Relaxed crystal structures

FeSi2O5(OH) (P-1), relaxed in r2SCAN+U:
{"group": "P-1", "cell": {"a": 5.271, "b": 5.283, "c": 9.614, "alpha": 95.1, "beta": 98.39, "gamma": 59.97}, "sites": [["Fe", "2i", 0.3348, 0.3327, 0], ["Si", "2i", 0.7318, -0.007, 0.2923], ["Si", "2i", 0.4134, 0.6523, 0.2927], ["O", "2i", 0.6612, 0.0015, 0.1203], ["O", "2i", 0.3989, 0.6321, 0.1206], ["O", "2i", 0.0275, 0.3637, 0.1114], ["O", "2i", 0.6023, 0.8111, 0.3531], ["O", "2i", 0.5733, 0.3254, 0.3534], ["O", "2i", 0.0834, 0.8441, 0.3366], ["H", "2i", 0.0291, 0.1818, 0.1187]]}

FeCrO4(OH) (C2/c), relaxed in r2SCAN+U:
{"group": "C2/c", "cell": {"a": 7.171, "b": 8.31, "c": 7.409, "beta": 115.87}, "sites": [["Fe", "4b", 0, 0.5, 0], ["Cr", "4e", 0, 0.162, 0.25], ["O", "8f", 0.1947, 0.0491, 0.3948], ["O", "8f", 0.0721, 0.2786, 0.1126], ["O", "4e", 0, 0.5814, 0.25], ["H", "4e", 0, 0.6977, 0.25]]}

FeCrO4(OH) (P-1), relaxed in r2SCAN+U:
{"group": "P-1", "cell": {"a": 5.337, "b": 5.359, "c": 7.477, "alpha": 110.46, "beta": 109.01, "gamma": 92.45}, "sites": [["Fe", "1a", 0, 0, 0], ["Fe", "1g", 0, 0.5, 0.5], ["Cr", "2i", 0.3898, 0.133, 0.7484], ["O", "2i", 0.0755, 0.3358, 0.2454], ["O", "2i", 0.249, 0.8325, 0.5685], ["O", "2i", 0.2753, 0.1742, 0.9342], ["O", "2i", 0.281, 0.8389, 0.1636], ["O", "2i", 0.3134, 0.3632, 0.6536], ["H", "2i", 0.1751, 0.4776, 0.2298]]}

FeMoO4(OH) (C2/c), relaxed in r2SCAN+U:
{"group": "C2/c", "cell": {"a": 7.959, "b": 7.737, "c": 7.669, "beta": 120.03}, "sites": [["Fe", "4a", 0, 0, 0], ["Mo", "4e", 0, 0.3843, 0.25], ["O", "4e", 0, 0.9282, 0.25], ["O", "8f", 0.0198, 0.2494, 0.4459], ["O", "8f", 0.2061, 0.4822, 0.8419], ["H", "4e", 0, 0.8031, 0.25]]}

FeReO5 (C2/c), relaxed in r2SCAN+U:
{"group": "C2/c", "cell": {"a": 8.032, "b": 8.409, "c": 7.131, "beta": 116.99}, "sites": [["Fe", "4a", 0, 0, 0], ["Re", "4e", 0, 0.3777, 0.25], ["O", "4e", 0, 0.9687, 0.25], ["O", "8f", 0.0105, 0.257, 0.4516], ["O", "8f", 0.1968, 0.5036, 0.8417]]}

FeCrO4(OH) (P-1), relaxed in r2SCAN:
{"group": "P-1", "cell": {"a": 5.318, "b": 5.338, "c": 7.453, "alpha": 110.45, "beta": 108.91, "gamma": 92.63}, "sites": [["Fe", "1a", 0, 0, 0], ["Fe", "1g", 0, 0.5, 0.5], ["Cr", "2i", 0.3891, 0.1325, 0.7485], ["O", "2i", 0.0758, 0.3349, 0.2458], ["O", "2i", 0.247, 0.8299, 0.5675], ["O", "2i", 0.2734, 0.1731, 0.9351], ["O", "2i", 0.2808, 0.839, 0.1632], ["O", "2i", 0.3125, 0.3637, 0.6538], ["H", "2i", 0.1772, 0.4775, 0.2309]]}
